Relaxed surfaces of NbCu3Po4 (P-43m)

Miller indices refer to the conventional cell with roughly a = 6.0 Å. A slab's termination, or an adsorbate's site, needn't be the most stable one. Unless it was free, the lattice is the bulk crystal's, which may come from another functional.

A (211) slab (15 Cu, 5 Nb and 20 Po atoms), relaxed in r2SCAN+rVV10 with the first 16 atoms held:
40
Lattice="8.533 0 0 0 10.4508 0 0 0 26.0627" pbc="T T F"
Cu 4.267 1.742 11.151
Nb 0 6.967 11.151
Po 0 9.72 11.151
Po 4.267 9.533 11.283
Po 2.019 2.566 12.317
Po 6.514 2.566 12.317
Cu 2.133 5.225 12.383
Cu 6.4 5.225 12.383
Nb 4.267 3.484 13.614
Po 4.267 6.236 13.614
Cu 0 8.709 13.614
Po 0 6.05 13.746
Cu 2.133 1.742 14.846
Cu 6.4 1.742 14.846
Po 2.248 9.533 14.78
Po 6.286 9.533 14.78
Po 2.073 9.499 7.366
Po 6.46 9.499 7.366
Po 0 3.023 7.494
Cu 2.054 1.559 7.983
Cu 6.479 1.559 7.983
Po 4.267 2.777 8.692
Nb 4.267 10.433 8.68
Cu 0 4.987 9.134
Po 2.254 6.038 9.85
Po 6.279 6.038 9.85
Cu 2.123 8.718 9.898
Cu 6.41 8.718 9.898
Po 0 2.804 16.025
Cu 4.267 5.249 16.082
Nb 0 10.423 16.072
Po 4.267 2.572 16.223
Po 2.031 6.039 17.332
Po 6.502 6.039 17.332
Cu 2.164 8.716 17.311
Cu 6.369 8.716 17.311
Cu 0 1.509 18.222
Nb 4.267 7.027 18.442
Po 4.267 9.709 18.628
Po 0 9.454 18.724
